Relaxed structures from a DFT study of N on Se's site in free-standing monolayer 1T-HfSe2

They can include metastable forms and reference structures, such as a clean host or a free molecule. Learned potentials proposed many of the starting structures, and made any amorphous part.

A slab (Hf36NSe71, charge +2, net moment 1 μB), relaxed in r2SCAN+rVV10:
108
Lattice="22.5286 0 0 -11.2643 19.5103 0 0 0 19" pbc="T T F"
Se 1.945 1.045 7.858
Se 20.582 1.044 7.858
Se 0 4.416 7.858
Se 5.648 1.078 7.976
Se 9.389 1.079 8.007
Se 13.138 1.079 8.007
Se 16.879 1.078 7.975
Se 3.729 4.322 7.953
Se 7.507 4.331 7.987
Se 11.264 4.329 8.001
Se 15.021 4.331 7.986
Se 18.8 4.321 7.952
Se -1.881 7.606 7.975
Se 1.881 7.606 7.976
Se 5.627 7.59 7.988
Se 9.385 7.588 7.993
Se 13.142 7.588 7.992
Se 16.901 7.589 7.986
Se -3.752 10.845 8.008
Se 0 10.846 8.015
Se 3.751 10.845 8.01
Se 7.503 10.844 8.004
Se 11.264 10.842 7.995
Se 15.025 10.844 8.003
Se -5.627 14.091 8.01
Se -1.876 14.092 8.024
Se 1.875 14.092 8.025
Se 5.626 14.091 8.011
Se 9.383 14.095 7.99
Se 13.144 14.095 7.99
Se -7.497 17.331 7.978
Se -3.75 17.339 8.015
Se -0.001 17.34 8.024
Se 3.749 17.339 8.015
Se 7.496 17.33 7.978
Se 11.263 17.37 7.956
Hf 3.73 0.015 9.518
Hf 18.798 0.014 9.518
Hf -0.001 0.237 9.52
Hf -1.676 3.136 9.519
Hf 1.672 3.136 9.518
Hf 5.565 3.254 9.512
Hf 16.96 3.254 9.511
Hf -3.723 6.446 9.512
Hf 3.725 6.447 9.513
Hf 0.002 6.477 9.517
Hf 7.492 6.494 9.539
Hf 11.265 6.499 9.549
Hf 15.038 6.494 9.538
Hf 11.264 13.029 9.542
Hf 9.42 16.315 9.516
Hf 13.106 16.316 9.516
Hf 7.495 0.01 9.57
Hf 11.264 0.006 9.579
Hf 15.033 0.01 9.57
Hf 9.369 3.251 9.56
Hf 13.157 3.251 9.56
Hf -5.624 9.742 9.561
Hf -1.88 9.738 9.57
Hf 1.879 9.739 9.571
Hf 5.623 9.743 9.563
Hf 9.382 9.759 9.552
Hf 13.145 9.758 9.551
Hf -7.518 13.023 9.564
Hf -3.761 13.005 9.58
Hf -0.001 13.001 9.585
Hf 3.759 13.005 9.582
Hf 7.517 13.022 9.565
Hf -5.649 16.266 9.572
Hf -1.884 16.262 9.585
Hf 1.882 16.262 9.585
Hf 5.647 16.266 9.573
N -0.001 2.17 10.169
Se 3.682 2.172 11.063
Se 7.48 2.184 11.104
Se 11.264 2.18 11.122
Se 15.047 2.184 11.103
Se 18.844 2.172 11.063
Se -1.845 5.356 11.063
Se 1.844 5.357 11.063
Se 5.609 5.407 11.095
Se 9.378 5.425 11.111
Se 13.15 5.425 11.11
Se 16.918 5.407 11.093
Se -3.754 8.639 11.104
Se -0.001 8.647 11.108
Se 3.753 8.639 11.105
Se 7.509 8.661 11.112
Se 11.264 8.671 11.111
Se 15.018 8.661 11.111
Se -5.642 11.917 11.124
Se -1.883 11.914 11.136
Se 1.88 11.914 11.136
Se 5.64 11.918 11.126
Se 9.395 11.928 11.114
Se 13.132 11.927 11.114
Se -7.538 15.193 11.107
Se -3.766 15.176 11.136
Se -0.001 15.176 11.142
Se 3.764 15.177 11.137
Se 7.536 15.193 11.107
Se 11.263 15.202 11.099
Se -5.655 18.441 11.109
Se -1.884 18.436 11.135
Se 1.882 18.436 11.135
Se 5.653 18.441 11.109
Se -9.427 18.489 11.065
Se 9.424 18.488 11.065

A slab (Hf36NSe71, charge +1), relaxed in r2SCAN+rVV10:
108
Lattice="22.5286 0 0 -11.2643 19.5103 0 0 0 19" pbc="T T F"
Se 1.439 1.569 7.727
Se 0.203 3.71 7.73
Se 20.496 0.991 8.006
Se 9.371 1.114 8.027
Se 13.133 1.082 8.022
Se 16.873 1.054 8.036
Se 15.031 4.312 8.014
Se 18.87 4.264 8.034
Se 16.923 7.549 7.998
Se 13.137 7.568 8.017
Se -3.764 10.811 7.959
Se 0.022 10.808 8.013
Se 3.776 10.804 8.047
Se 11.246 10.838 8.02
Se 15.013 10.83 7.994
Se -5.656 14.085 7.951
Se -1.884 14.079 7.961
Se 1.895 14.08 8
Se 5.628 14.074 8.035
Se 9.372 14.105 8.02
Se 13.122 14.123 7.995
Se 3.757 17.336 8.031
Se 7.475 17.328 8.04
Se -3.766 17.367 7.996
Se 0.007 17.352 7.99
Se 11.25 17.454 8.031
Se 5.542 1.089 8.134
Se 7.458 4.324 8.121
Se 11.243 4.325 8.054
Se -1.768 7.51 8.068
Se 5.596 7.548 8.131
Se 9.353 7.566 8.073
Se 7.49 10.821 8.067
Se -7.522 17.467 8.052
Se 1.838 7.504 8.152
Se 3.667 4.285 8.25
Hf 16.93 3.232 9.545
Hf 18.796 6.42 9.537
Hf -1.933 9.787 9.521
Hf -3.767 12.996 9.515
Hf 0.002 13.008 9.518
Hf -5.629 16.188 9.505
Hf -1.872 16.253 9.507
Hf 9.39 16.291 9.548
Hf 13.083 16.313 9.529
Hf 7.586 0.018 9.568
Hf 11.293 0.001 9.574
Hf 13.149 3.248 9.59
Hf 9.379 3.264 9.644
Hf 11.272 6.499 9.595
Hf 15.036 6.48 9.556
Hf 13.137 9.748 9.552
Hf 16.88 9.721 9.555
Hf 1.935 9.807 9.59
Hf 9.391 9.757 9.601
Hf 3.773 13.025 9.592
Hf 7.514 13.01 9.603
Hf 11.256 13.027 9.559
Hf 14.984 13.004 9.55
Hf 1.87 16.251 9.556
Hf 5.629 16.253 9.605
Hf 3.752 19.504 9.598
Hf 7.474 19.486 9.641
Hf -0.102 0.219 9.683
Hf -1.734 3.047 9.686
Hf 5.592 3.267 9.694
Hf 3.752 6.456 9.706
Hf 7.508 6.498 9.67
Hf 5.643 9.737 9.662
Hf 0.005 6.729 9.838
Hf -7.309 19.397 9.819
Hf 1.67 3.128 9.94
N -0.064 2.126 10.428
Se 15.039 2.171 11.133
Se -1.82 5.313 11.089
Se 13.166 5.417 11.136
Se 16.928 5.399 11.117
Se -3.747 8.646 11.083
Se 11.284 8.676 11.141
Se 15.027 8.659 11.11
Se -5.633 11.921 11.074
Se -1.896 11.923 11.083
Se 1.847 11.932 11.133
Se 9.405 11.938 11.144
Se 13.141 11.93 11.109
Se -7.522 15.191 11.073
Se -3.763 15.158 11.074
Se -0.028 15.159 11.09
Se 3.72 15.157 11.146
Se 7.528 15.187 11.141
Se 11.27 15.208 11.116
Se -1.883 18.393 11.115
Se 1.844 18.404 11.138
Se -9.443 18.523 11.08
Se 7.521 2.131 11.191
Se 11.279 2.148 11.15
Se 18.786 2.135 11.17
Se 9.408 5.418 11.194
Se 3.734 8.69 11.209
Se 7.526 8.68 11.202
Se -0.03 8.795 11.241
Se 5.628 11.941 11.167
Se -5.536 18.334 11.221
Se 5.571 18.389 11.179
Se 9.37 18.447 11.17
Se 3.685 2.088 11.254
Se 1.779 5.388 11.264
Se 5.63 5.41 11.273

A slab (Hf36NSe71, charge +1), relaxed in r2SCAN+rVV10:
108
Lattice="22.5286 0 0 -11.2643 19.5103 0 0 0 19" pbc="T T F"
Se 1.918 0.942 7.834
Se -0.102 4.441 7.833
Se 3.798 4.361 7.795
Se 5.669 1.067 7.945
Se 1.882 7.629 7.944
Se 9.401 1.082 8.012
Se 13.158 1.093 8.045
Se 7.5 4.334 7.991
Se 11.258 4.339 8.048
Se 18.705 4.358 8.022
Se -1.948 7.619 8.005
Se 5.626 7.581 7.991
Se 9.384 7.586 8.049
Se 7.509 10.833 8.049
Se -0.023 10.85 8.009
Se 3.76 10.853 8.012
Se -1.89 14.084 8.031
Se 1.877 14.093 8.026
Se 5.649 14.1 8.047
Se -7.518 17.266 8.008
Se -3.757 17.317 8.01
Se 0.001 17.34 8.025
Se 11.249 17.271 8.025
Se 3.769 17.351 8.046
Se 16.951 1.08 8.095
Se 20.74 1.135 8.088
Se 15.008 4.342 8.081
Se 13.13 7.586 8.086
Se 16.86 7.592 8.071
Se -3.789 10.838 8.056
Se 11.257 10.831 8.087
Se 14.999 10.828 8.084
Se -5.651 14.062 8.057
Se 9.387 14.079 8.084
Se 13.127 14.058 8.073
Se 7.534 17.391 8.096
Hf 1.917 3.275 9.081
Hf 5.641 3.222 9.512
Hf -0.003 6.526 9.454
Hf 3.733 6.527 9.512
Hf 1.858 9.766 9.543
Hf -7.492 19.497 9.456
Hf -3.755 19.489 9.544
Hf 15 0.006 9.602
N -0.692 1.768 9.62
Hf 9.388 3.245 9.574
Hf 13.136 3.251 9.621
Hf 16.888 3.262 9.647
Hf -1.935 3.402 9.57
Hf 7.484 6.489 9.571
Hf 11.239 6.498 9.624
Hf 18.727 6.558 9.605
Hf 9.369 9.737 9.625
Hf -1.882 9.77 9.583
Hf 5.627 9.76 9.574
Hf 16.877 9.767 9.641
Hf -3.756 13.007 9.605
Hf -0.005 13.015 9.581
Hf 3.743 13 9.582
Hf 7.506 13.002 9.624
Hf 15.019 12.985 9.642
Hf -5.622 16.247 9.585
Hf 5.627 16.239 9.603
Hf 13.166 16.191 9.608
Hf -1.873 16.251 9.581
Hf 1.879 16.26 9.583
Hf -11.163 19.386 9.571
Hf -0.012 19.504 9.581
Hf 14.989 6.5 9.654
Hf 13.122 9.744 9.655
Hf 11.246 12.982 9.657
Hf 9.392 16.246 9.65
Hf 7.463 19.483 9.733
Se 3.567 2.219 10.909
Se 1.827 5.232 10.908
Se 7.442 2.161 11.098
Se 11.226 2.158 11.149
Se 5.566 5.382 11.066
Se 9.341 5.398 11.145
Se -1.812 5.452 11.14
Se 0.011 8.643 11.089
Se 3.715 8.617 11.098
Se 7.468 8.643 11.146
Se -1.87 11.921 11.15
Se 1.873 11.911 11.129
Se -0.001 15.174 11.141
Se 3.749 15.172 11.148
Se -1.889 18.429 11.129
Se 1.872 18.423 11.147
Se -9.326 18.467 11.142
Se -5.651 18.45 11.091
Se 15.001 2.16 11.178
Se 18.811 2.22 11.171
Se 13.114 5.407 11.191
Se 16.901 5.434 11.19
Se -3.743 8.675 11.176
Se 11.234 8.653 11.193
Se 15.01 8.671 11.204
Se -5.625 11.927 11.193
Se 5.604 11.895 11.151
Se 9.362 11.905 11.193
Se 13.137 11.915 11.205
Se -7.5 15.183 11.178
Se -3.752 15.181 11.15
Se 7.492 15.163 11.18
Se 11.279 15.171 11.193
Se 5.61 18.415 11.205
Se 9.45 18.434 11.173

A slab (Hf36NSe71, charge +1), relaxed in r2SCAN+rVV10:
108
Lattice="22.5286 0 0 -11.2643 19.5103 0 0 0 19" pbc="T T F"
Se 1.947 1.043 7.857
Se 20.58 1.043 7.857
Se -0.001 4.417 7.856
Se 5.65 1.078 7.98
Se 9.39 1.079 8.015
Se 13.138 1.079 8.015
Se 16.878 1.077 7.98
Se 3.731 4.323 7.954
Se 7.509 4.332 7.994
Se 11.264 4.329 8.011
Se 15.019 4.332 7.994
Se 18.796 4.323 7.954
Se -1.882 7.606 7.98
Se 1.881 7.606 7.98
Se 5.629 7.59 7.995
Se 9.386 7.588 8.004
Se 13.142 7.588 8.003
Se 16.899 7.59 7.995
Se -3.753 10.844 8.017
Se 0 10.845 8.021
Se 3.752 10.845 8.017
Se 7.503 10.843 8.014
Se 11.264 10.84 8.005
Se 15.024 10.843 8.014
Se -5.627 14.09 8.017
Se -1.877 14.091 8.03
Se 1.876 14.091 8.031
Se 5.626 14.09 8.018
Se 9.383 14.093 7.998
Se 13.144 14.093 7.998
Se -7.497 17.329 7.982
Se -3.751 17.339 8.021
Se 0 17.341 8.029
Se 3.75 17.339 8.022
Se 7.495 17.328 7.983
Se 11.263 17.368 7.958
Hf 3.731 0.014 9.517
Hf 18.797 0.013 9.518
Hf 0 0.235 9.515
Hf -1.674 3.134 9.514
Hf 1.673 3.134 9.514
Hf 5.566 3.254 9.513
Hf 16.962 3.253 9.514
Hf 3.724 6.445 9.514
Hf 18.805 6.445 9.514
Hf 0 6.476 9.517
Hf 7.491 6.493 9.546
Hf 15.037 6.493 9.546
Hf 11.264 13.028 9.55
Hf 9.421 16.315 9.519
Hf 13.106 16.315 9.518
Hf 7.495 0.01 9.574
Hf 11.264 0.006 9.584
Hf 15.033 0.01 9.575
Hf 9.37 3.251 9.567
Hf 13.158 3.251 9.568
Hf 11.264 6.498 9.558
Hf -5.624 9.741 9.569
Hf -1.88 9.738 9.576
Hf 1.879 9.738 9.576
Hf 5.623 9.741 9.57
Hf 9.382 9.758 9.561
Hf 13.145 9.757 9.56
Hf -7.518 13.022 9.571
Hf -3.76 13.004 9.586
Hf 0 13 9.588
Hf 3.759 13.004 9.587
Hf 7.517 13.022 9.572
Hf -5.648 16.265 9.576
Hf -1.883 16.262 9.587
Hf 1.882 16.261 9.588
Hf 5.647 16.265 9.578
N 0 2.168 10.166
Se 3.68 2.172 11.061
Se 7.478 2.183 11.106
Se 11.264 2.178 11.127
Se 15.05 2.183 11.107
Se 18.848 2.172 11.061
Se -1.844 5.353 11.061
Se 1.843 5.352 11.061
Se 5.608 5.405 11.097
Se 9.378 5.424 11.117
Se 13.151 5.424 11.117
Se 16.921 5.405 11.096
Se -3.753 8.635 11.108
Se 0 8.643 11.11
Se 3.752 8.635 11.108
Se 7.509 8.66 11.119
Se 11.264 8.67 11.119
Se 15.019 8.66 11.118
Se -5.641 11.917 11.13
Se -1.881 11.913 11.139
Se 1.88 11.913 11.139
Se 5.64 11.917 11.131
Se 9.395 11.927 11.121
Se 13.133 11.927 11.12
Se -7.538 15.194 11.11
Se -3.765 15.176 11.139
Se 0 15.175 11.144
Se 3.764 15.176 11.14
Se 7.538 15.194 11.111
Se 11.264 15.203 11.101
Se -5.655 18.44 11.11
Se -1.884 18.434 11.137
Se 1.883 18.434 11.138
Se 5.655 18.44 11.111
Se -9.427 18.49 11.063
Se 9.427 18.49 11.064

A slab (Hf36NSe71, net moment 1 μB), relaxed in r2SCAN+rVV10:
108
Lattice="22.5286 0 0 -11.2643 19.5103 0 0 0 19" pbc="T T F"
Se 1.941 1.039 7.857
Se 20.572 1.038 7.86
Se -0.008 4.414 7.857
Se 5.644 1.074 7.983
Se 9.384 1.077 8.02
Se 13.132 1.076 8.022
Se 16.871 1.074 7.987
Se 3.726 4.319 7.955
Se 7.504 4.329 7.999
Se 11.258 4.326 8.018
Se 15.012 4.329 8.002
Se 18.789 4.319 7.958
Se -1.889 7.602 7.985
Se 1.874 7.603 7.983
Se 5.623 7.586 7.999
Se 9.38 7.584 8.01
Se 13.136 7.584 8.011
Se 16.892 7.585 8.002
Se -3.761 10.84 8.021
Se -0.007 10.841 8.024
Se 3.747 10.841 8.02
Se 7.498 10.839 8.019
Se 11.258 10.836 8.011
Se 15.017 10.838 8.019
Se -5.635 14.086 8.021
Se -1.884 14.087 8.032
Se 1.87 14.088 8.033
Se 5.621 14.087 8.022
Se 9.377 14.089 8.002
Se 13.137 14.088 8.002
Se -7.503 17.325 7.984
Se -3.757 17.336 8.024
Se -0.006 17.338 8.033
Se 3.744 17.337 8.027
Se 7.488 17.326 7.987
Se 11.257 17.365 7.958
Hf 3.725 0.01 9.517
Hf 18.79 0.01 9.521
Hf -0.007 0.232 9.513
Hf -1.681 3.13 9.513
Hf 1.666 3.13 9.511
Hf 5.559 3.251 9.513
Hf 16.956 3.251 9.518
Hf 3.717 6.441 9.514
Hf 18.798 6.441 9.517
Hf -0.006 6.473 9.517
Hf 9.416 16.311 9.518
Hf 13.1 16.311 9.517
Hf 7.489 0.007 9.577
Hf 11.258 0.002 9.588
Hf 15.026 0.007 9.581
Hf 9.363 3.247 9.572
Hf 13.152 3.247 9.574
Hf 7.485 6.49 9.551
Hf 11.258 6.495 9.565
Hf 15.03 6.49 9.553
Hf -1.886 9.735 9.578
Hf 1.873 9.735 9.577
Hf 5.616 9.737 9.572
Hf 16.899 9.738 9.574
Hf 9.376 9.754 9.565
Hf 13.139 9.754 9.566
Hf -3.766 13.001 9.588
Hf -0.007 12.997 9.588
Hf 3.753 13.001 9.588
Hf 7.51 13.018 9.574
Hf 11.258 13.024 9.554
Hf 15.005 13.018 9.574
Hf -5.654 16.262 9.578
Hf -1.889 16.258 9.588
Hf 1.876 16.258 9.59
Hf 5.641 16.262 9.581
N -0.007 2.164 10.165
Se 3.671 2.169 11.06
Se 7.469 2.179 11.108
Se 11.256 2.173 11.131
Se 15.044 2.179 11.111
Se 18.845 2.169 11.064
Se -1.848 5.347 11.062
Se 1.836 5.347 11.06
Se 5.6 5.401 11.097
Se 9.37 5.42 11.121
Se 13.143 5.42 11.122
Se 16.915 5.401 11.1
Se -3.758 8.632 11.11
Se -0.007 8.64 11.11
Se 3.744 8.631 11.108
Se 7.501 8.657 11.121
Se 11.257 8.667 11.122
Se 15.013 8.658 11.122
Se -5.647 11.915 11.132
Se -1.887 11.91 11.139
Se 1.873 11.91 11.139
Se 5.633 11.914 11.131
Se 9.388 11.925 11.122
Se 13.127 11.925 11.123
Se -7.545 15.192 11.11
Se -3.771 15.173 11.139
Se -0.008 15.171 11.143
Se 3.756 15.172 11.14
Se 7.532 15.191 11.112
Se 11.258 15.2 11.1
Se -5.663 18.437 11.11
Se -1.891 18.429 11.138
Se 1.875 18.429 11.14
Se 5.649 18.436 11.114
Se -9.435 18.488 11.062
Se 9.423 18.488 11.064

A slab (Hf36NSe71, net moment 1 μB), relaxed in HSE06:
108
Lattice="22.623 0 0 -11.3115 19.5921 0 0 0 19" pbc="T T F"
Se 1.965 1.045 7.837
Se 20.658 1.043 7.84
Se 0.001 4.447 7.839
Se 3.758 4.343 7.936
Se 18.875 4.343 7.948
Se 11.317 17.438 7.939
Se 5.683 1.079 7.977
Se 9.435 1.081 8.028
Se 13.192 1.082 8.029
Se 16.944 1.08 7.982
Se 11.317 4.346 8.017
Se 7.551 4.351 7.992
Se 15.082 4.351 7.999
Se -1.889 7.645 7.982
Se 1.89 7.646 7.974
Se 5.662 7.624 7.986
Se 9.432 7.62 8.003
Se 13.203 7.619 8.004
Se 16.973 7.625 8
Se -3.767 10.894 8.03
Se -0.001 10.897 8.032
Se 3.768 10.894 8.016
Se 7.542 10.886 8.008
Se 11.316 10.882 8
Se 15.095 10.889 8.019
Se -5.644 14.149 8.029
Se 9.426 14.149 7.982
Se 13.209 14.149 7.991
Se 1.882 14.154 8.045
Se 5.647 14.151 8.015
Se -7.517 17.399 7.979
Se -3.759 17.41 8.036
Se 3.761 17.412 8.033
Se 7.521 17.401 7.975
Se -1.883 14.153 8.051
Se 0.001 17.414 8.051
Hf 3.751 0.014 9.508
Hf 18.878 0.012 9.514
Hf 0 0.243 9.486
Hf -1.678 3.146 9.488
Hf 1.675 3.146 9.486
Hf 5.589 3.27 9.504
Hf 17.036 3.267 9.51
Hf -3.737 6.472 9.512
Hf 0.003 6.506 9.512
Hf 3.741 6.471 9.496
Hf 7.525 6.521 9.544
Hf 11.312 13.084 9.537
Hf -9.461 16.386 9.504
Hf 9.463 16.385 9.497
Hf 7.529 0.011 9.584
Hf 11.313 0.007 9.604
Hf 15.097 0.011 9.586
Hf 9.409 3.266 9.573
Hf 13.215 3.264 9.577
Hf 11.313 6.527 9.558
Hf 15.102 6.52 9.551
Hf -5.646 9.783 9.579
Hf -1.886 9.78 9.584
Hf 1.89 9.78 9.578
Hf 5.647 9.781 9.562
Hf 9.423 9.8 9.561
Hf 13.201 9.8 9.558
Hf -7.549 13.079 9.575
Hf -3.774 13.059 9.604
Hf 0.002 13.055 9.605
Hf 3.777 13.059 9.59
Hf 7.549 13.077 9.559
Hf -5.67 16.333 9.585
Hf -1.889 16.331 9.609
Hf 1.892 16.331 9.606
Hf 5.672 16.333 9.579
N 0 2.178 10.125
Se 3.688 2.184 11.045
Se 1.853 5.373 11.044
Se -9.473 18.575 11.047
Se 9.472 18.567 11.046
Se 7.504 2.198 11.108
Se 11.311 2.193 11.139
Se 15.119 2.197 11.113
Se 18.936 2.183 11.052
Se -1.846 5.366 11.052
Se 5.627 5.429 11.086
Se 16.994 5.427 11.096
Se 9.416 5.451 11.118
Se 13.205 5.45 11.121
Se -3.767 8.666 11.114
Se 0.002 8.677 11.111
Se 3.771 8.669 11.099
Se 7.538 8.699 11.116
Se 11.312 8.709 11.117
Se 15.079 8.697 11.122
Se -5.669 11.967 11.141
Se 1.892 11.961 11.147
Se 5.669 11.967 11.124
Se 9.435 11.983 11.111
Se 13.183 11.98 11.115
Se 3.784 15.238 11.147
Se -7.578 15.263 11.11
Se 7.576 15.258 11.099
Se 11.309 15.269 11.084
Se -5.687 18.522 11.114
Se 5.682 18.517 11.113
Se -1.89 11.961 11.154
Se -3.786 15.242 11.155
Se 0 15.238 11.163
Se -1.896 18.516 11.155
Se 1.893 18.514 11.154

A slab (Hf36NSe71, charge -1), relaxed in r2SCAN+rVV10:
108
Lattice="22.5286 0 0 -11.2643 19.5103 0 0 0 19" pbc="T T F"
Se 1.951 1.041 7.85
Se 0.001 4.421 7.849
Se 20.577 1.041 7.851
Se 5.654 1.078 7.986
Se 9.392 1.082 8.029
Se 13.137 1.082 8.029
Se 16.874 1.078 7.986
Se 3.735 4.325 7.953
Se 7.513 4.337 8.009
Se 11.265 4.334 8.031
Se 15.016 4.336 8.008
Se 18.794 4.324 7.953
Se -1.883 7.61 7.985
Se 1.884 7.611 7.985
Se 5.634 7.591 8.009
Se 9.388 7.589 8.027
Se 13.14 7.589 8.027
Se 16.895 7.591 8.009
Se -3.756 10.845 8.031
Se 0 10.847 8.033
Se 3.756 10.845 8.03
Se 7.507 10.841 8.032
Se 11.264 10.838 8.027
Se 15.021 10.841 8.033
Se -5.628 14.087 8.032
Se -1.877 14.091 8.044
Se 1.877 14.091 8.043
Se 5.628 14.088 8.03
Se 9.385 14.088 8.008
Se 13.144 14.088 8.009
Se -7.492 17.326 7.987
Se -3.749 17.339 8.033
Se 0 17.342 8.043
Se 3.749 17.34 8.033
Se 7.493 17.327 7.986
Se 11.265 17.364 7.953
Hf 3.731 0.012 9.513
Hf 18.797 0.015 9.515
Hf 0 0.238 9.501
Hf -1.674 3.136 9.501
Hf 1.673 3.136 9.501
Hf 5.564 3.253 9.514
Hf 16.961 3.256 9.514
Hf -3.723 6.445 9.514
Hf 3.727 6.446 9.515
Hf 0.002 6.48 9.512
Hf 9.422 16.317 9.514
Hf 13.104 16.315 9.514
Hf 7.497 0.01 9.583
Hf 11.265 0.006 9.595
Hf 15.032 0.011 9.583
Hf 9.369 3.251 9.581
Hf 13.157 3.251 9.582
Hf 7.493 6.493 9.564
Hf 11.265 6.5 9.581
Hf 15.037 6.495 9.564
Hf -5.623 9.742 9.584
Hf -1.88 9.74 9.583
Hf 1.88 9.74 9.583
Hf 5.624 9.743 9.584
Hf 9.383 9.758 9.582
Hf 13.145 9.759 9.582
Hf -7.517 13.023 9.585
Hf -3.759 13.005 9.598
Hf 0 13.001 9.598
Hf 3.76 13.005 9.597
Hf 7.518 13.024 9.582
Hf 11.264 13.028 9.564
Hf -5.648 16.265 9.585
Hf -1.883 16.262 9.598
Hf 1.882 16.262 9.598
Hf 5.647 16.266 9.584
N 0 2.17 10.154
Se 3.673 2.172 11.055
Se 7.473 2.183 11.112
Se 11.265 2.178 11.138
Se 15.056 2.184 11.113
Se 18.856 2.173 11.055
Se -1.84 5.347 11.054
Se 1.839 5.346 11.054
Se 5.602 5.403 11.1
Se 9.376 5.422 11.133
Se 13.153 5.422 11.133
Se 16.926 5.403 11.1
Se -3.749 8.632 11.113
Se 0 8.64 11.111
Se 3.749 8.632 11.113
Se 7.506 8.661 11.134
Se 11.265 8.671 11.139
Se 15.023 8.66 11.134
Se -5.64 11.918 11.141
Se -1.88 11.912 11.146
Se 1.88 11.913 11.146
Se 5.64 11.919 11.14
Se 9.395 11.933 11.133
Se 13.134 11.932 11.134
Se -7.541 15.2 11.114
Se -3.764 15.178 11.147
Se 3.765 15.178 11.146
Se 7.541 15.2 11.113
Se 11.265 15.21 11.1
Se -5.659 18.443 11.112
Se -1.884 18.435 11.146
Se 1.884 18.435 11.146
Se 5.658 18.443 11.112
Se -9.432 18.496 11.055
Se 9.432 18.496 11.055
Se 0 15.175 11.151

A slab (Hf36NSe71, charge -1), relaxed in HSE06:
108
Lattice="22.623 0 0 -11.3115 19.5921 0 0 0 19" pbc="T T F"
Se 1.967 1.041 7.835
Se 20.656 1.041 7.835
Se 0 4.449 7.835
Se 3.755 4.345 7.945
Se 18.868 4.345 7.945
Se 11.311 17.432 7.944
Se 5.682 1.081 7.984
Se 9.433 1.085 8.037
Se 13.19 1.085 8.037
Se 16.94 1.08 7.984
Se 11.312 4.35 8.035
Se 7.548 4.354 8.008
Se 15.075 4.354 8.008
Se -1.892 7.647 7.984
Se 1.892 7.647 7.985
Se 5.659 7.626 8.009
Se 9.428 7.621 8.026
Se 13.194 7.621 8.026
Se 16.964 7.626 8.008
Se -3.771 10.893 8.037
Se 0 10.895 8.041
Se 3.771 10.893 8.037
Se 7.537 10.887 8.035
Se 11.312 10.882 8.026
Se 15.086 10.887 8.035
Se -5.649 14.146 8.037
Se 5.649 14.146 8.037
Se 9.422 14.144 8.008
Se 13.201 14.144 8.008
Se -7.521 17.396 7.984
Se -3.762 17.41 8.041
Se 3.762 17.41 8.041
Se 7.52 17.396 7.984
Se -1.885 14.151 8.055
Se 1.884 14.151 8.055
Se 0 17.414 8.055
Hf 3.748 0.013 9.51
Hf 18.875 0.014 9.51
Hf 0 0.243 9.481
Hf -1.677 3.146 9.481
Hf 1.676 3.146 9.481
Hf 5.587 3.268 9.51
Hf 17.035 3.269 9.51
Hf 0.001 6.506 9.51
Hf 3.74 6.471 9.511
Hf 18.885 6.471 9.51
Hf 9.463 16.385 9.51
Hf 13.159 16.385 9.51
Hf 7.528 0.011 9.589
Hf 11.312 0.006 9.608
Hf 15.096 0.011 9.589
Hf 9.408 3.264 9.588
Hf 13.214 3.264 9.588
Hf 7.523 6.52 9.564
Hf 11.312 6.526 9.583
Hf 15.1 6.521 9.563
Hf -5.646 9.782 9.588
Hf -1.888 9.78 9.589
Hf 1.888 9.78 9.59
Hf 5.646 9.782 9.588
Hf 9.422 9.798 9.583
Hf 13.201 9.799 9.583
Hf -7.549 13.078 9.588
Hf -3.776 13.059 9.608
Hf 0 13.055 9.61
Hf 3.775 13.059 9.608
Hf 7.549 13.078 9.588
Hf 11.311 13.082 9.563
Hf -5.672 16.333 9.589
Hf -1.891 16.33 9.61
Hf 1.891 16.33 9.61
Hf 5.671 16.333 9.589
N 0 2.178 10.119
Se 3.683 2.183 11.047
Se 18.94 2.183 11.047
Se -1.846 5.364 11.047
Se 1.846 5.364 11.047
Se -9.475 18.577 11.047
Se 9.475 18.577 11.047
Se 7.5 2.195 11.116
Se 11.311 2.189 11.148
Se 15.123 2.195 11.116
Se 5.624 5.424 11.099
Se 9.414 5.446 11.136
Se 13.209 5.446 11.136
Se 16.999 5.424 11.098
Se -3.765 8.664 11.116
Se 0 8.673 11.116
Se 3.765 8.664 11.116
Se 7.538 8.696 11.136
Se 11.311 8.708 11.14
Se 15.085 8.695 11.136
Se -5.666 11.967 11.148
Se 5.666 11.967 11.148
Se 9.436 11.982 11.136
Se 13.187 11.982 11.136
Se -7.577 15.265 11.116
Se 7.577 15.265 11.116
Se 11.311 15.276 11.098
Se -5.687 18.521 11.116
Se 5.686 18.522 11.116
Se -1.889 11.961 11.157
Se 1.889 11.961 11.157
Se -3.783 15.242 11.157
Se 0 15.239 11.165
Se 3.783 15.242 11.157
Se -1.895 18.513 11.157
Se 1.894 18.513 11.157
